Relaxed structures: Fm-3m MgO(100) on Fm-3m BaS(100)

5 cells of MgO(100) on 2 of BaS(100), with [031] along [001]; the film is strained by −3.5% and −3.5% in the plane and +2.2% along its normal. The learned potential PET-MAD placed the film on the substrate, for up to three pairs of terminations. DFT then relaxed up to 6 Å on each side of the interface, with the rest of the substrate held and the rest of the film rigid, and the same atoms of each slab alone.

The interface (12 Ba, 45 Mg, 45 O and 12 S atoms), relaxed in r2SCAN+rVV10:
114
Lattice="4.517 4.517 0 -4.517 4.517 0 0 0 50.4" pbc="T T F"
S 0.002 0.002 7.139
Ba -2.255 2.259 7.133
S 0.002 4.519 7.139
Ba -2.255 6.776 7.133
Ba 0.004 0.004 10.273
S -2.257 2.264 10.265
S 2.26 2.264 10.265
Ba 0.004 4.521 10.273
S 0 0 13.482
Ba -2.259 2.259 13.482
Ba 2.259 2.259 13.482
S 0 4.517 13.482
Ba 0 0 16.676
S -2.259 2.259 16.676
S 2.259 2.259 16.676
Ba 0 4.517 16.676
S 0.002 4.504 19.886
Ba -2.257 6.761 19.874
Ba 2.26 6.762 19.868
S 0.001 9.02 19.886
Ba 0.002 4.492 23.045
S -2.26 6.749 23.034
S 2.263 6.754 22.989
Ba 0 9.01 23.046
Mg -2.283 6.726 25.715
O 0.415 1.276 26.03
O 1.301 4.026 26.036
O -1.355 4.908 26.041
O -0.467 7.654 26.045
Mg -0.49 3.078 26.207
Mg -3.156 4.003 26.215
Mg 3.104 4.928 26.213
Mg 0.435 5.853 26.22
O 2.231 6.723 26.296
Mg 0.446 1.313 28.294
O -0.469 3.117 28.302
O -3.196 4.023 28.304
Mg 1.338 3.991 28.292
Mg -1.391 4.938 28.292
O 3.143 4.908 28.304
O 0.416 5.812 28.306
O -2.285 6.723 28.33
Mg 2.233 6.724 28.337
Mg -0.5 7.618 28.294
O 2.232 6.723 30.447
O 0.421 1.304 30.454
Mg -0.474 3.113 30.455
Mg -3.191 4.017 30.454
O 1.33 4.016 30.455
O -1.383 4.913 30.454
Mg 3.138 4.912 30.455
Mg 0.421 5.817 30.455
Mg -2.285 6.723 30.451
O -0.474 7.625 30.454
Mg 0.425 1.302 32.599
O -0.478 3.109 32.599
O -3.188 4.013 32.599
Mg 1.329 4.013 32.599
Mg -1.382 4.916 32.599
O 3.135 4.916 32.599
O 0.425 5.819 32.599
O -2.285 6.723 32.599
Mg 2.232 6.723 32.599
Mg -0.478 7.626 32.599
O 0.425 1.302 34.739
Mg -0.478 3.109 34.739
Mg -3.188 4.013 34.739
O 1.329 4.013 34.739
O -1.382 4.916 34.739
Mg 3.135 4.916 34.739
Mg 0.425 5.819 34.739
Mg -2.285 6.723 34.739
O 2.232 6.723 34.739
O -0.478 7.626 34.739
Mg 0.425 1.302 36.878
O -0.478 3.109 36.878
O -3.188 4.013 36.878
Mg 1.329 4.013 36.878
Mg -1.382 4.916 36.878
O 3.135 4.916 36.878
O 0.425 5.819 36.878
O -2.285 6.723 36.878
Mg 2.232 6.723 36.878
Mg -0.478 7.626 36.878
O 0.424 1.302 39
Mg -0.479 3.109 39.021
Mg -3.189 4.013 39.021
O 1.327 4.013 39
O -1.383 4.916 39
Mg 3.135 4.916 39.021
Mg 0.424 5.819 39.021
Mg -2.286 6.723 39.021
O 2.231 6.723 39
O -0.479 7.626 39
O -0.48 3.109 41.135
O -3.191 4.013 41.135
O 3.133 4.916 41.135
O 0.423 5.819 41.135
O -2.287 6.723 41.135
Mg 0.423 1.303 41.156
Mg 1.327 4.013 41.156
Mg -1.383 4.916 41.156
Mg 2.23 6.723 41.156
Mg -0.48 7.626 41.156
O 0.423 1.303 43.297
Mg -0.48 3.11 43.289
Mg -3.19 4.013 43.289
O 1.327 4.013 43.297
O -1.384 4.917 43.297
Mg 3.133 4.916 43.289
Mg 0.423 5.82 43.289
Mg -2.287 6.723 43.289
O 2.23 6.723 43.297
O -0.48 7.627 43.297

The strained slab of Fm-3m MgO(100) alone (45 Mg and 45 O atoms), relaxed in r2SCAN+rVV10:
90
Lattice="4.517 4.517 0 -4.517 4.517 0 0 0 30.24" pbc="T T F"
O 0.426 1.297 6.516
O 1.329 4.007 6.516
O -1.381 4.911 6.516
O 2.233 6.718 6.516
O -0.477 7.621 6.516
Mg -0.477 3.104 6.553
Mg -3.188 4.007 6.553
Mg 3.136 4.911 6.553
Mg 0.426 5.814 6.553
Mg -2.284 6.718 6.553
Mg 0.426 1.297 8.682
O -0.477 3.104 8.688
O -3.188 4.007 8.688
Mg 1.329 4.007 8.682
Mg -1.381 4.911 8.682
O 3.136 4.911 8.688
O 0.426 5.814 8.688
O -2.284 6.717 8.688
Mg 2.233 6.717 8.682
Mg -0.477 7.621 8.682
O 0.426 1.297 10.834
Mg -0.477 3.104 10.834
Mg -3.188 4.007 10.834
O 1.33 4.007 10.834
O -1.381 4.911 10.834
Mg 3.136 4.911 10.834
Mg 0.426 5.814 10.834
Mg -2.284 6.717 10.834
O 2.233 6.717 10.834
O -0.477 7.621 10.834
Mg 0.426 1.297 12.981
O -0.477 3.104 12.981
O -3.187 4.007 12.981
Mg 1.33 4.007 12.981
Mg -1.381 4.91 12.981
O 3.136 4.91 12.981
O 0.426 5.814 12.981
O -2.284 6.717 12.981
Mg 2.233 6.717 12.981
Mg -0.477 7.621 12.981
O 0.426 1.297 15.12
Mg -0.477 3.104 15.12
Mg -3.187 4.007 15.12
O 1.33 4.007 15.12
O -1.381 4.91 15.12
Mg 3.136 4.91 15.12
Mg 0.426 5.814 15.12
Mg -2.284 6.717 15.12
O 2.233 6.717 15.12
O -0.477 7.621 15.12
Mg 0.426 1.297 17.259
O -0.477 3.104 17.259
O -3.187 4.007 17.259
Mg 1.33 4.007 17.259
Mg -1.381 4.91 17.259
O 3.136 4.91 17.259
O 0.426 5.814 17.259
O -2.284 6.717 17.259
Mg 2.233 6.717 17.259
Mg -0.477 7.621 17.259
O 0.425 1.297 19.381
Mg -0.478 3.104 19.403
Mg -3.188 4.007 19.403
O 1.328 4.007 19.381
O -1.382 4.911 19.381
Mg 3.135 4.911 19.403
Mg 0.425 5.814 19.403
Mg -2.285 6.717 19.403
O 2.232 6.717 19.381
O -0.479 7.621 19.381
Mg 0.424 1.297 21.537
O -0.48 3.104 21.517
O -3.19 4.007 21.517
Mg 1.328 4.007 21.537
Mg -1.382 4.911 21.537
O 3.134 4.911 21.517
O 0.424 5.814 21.517
O -2.286 6.718 21.517
Mg 2.231 6.718 21.537
Mg -0.479 7.621 21.537
O 0.424 1.298 23.678
Mg -0.479 3.104 23.67
Mg -3.189 4.008 23.67
O 1.327 4.008 23.678
O -1.383 4.911 23.678
Mg 3.134 4.911 23.67
Mg 0.424 5.814 23.67
Mg -2.286 6.718 23.67
O 2.231 6.718 23.678
O -0.479 7.621 23.678
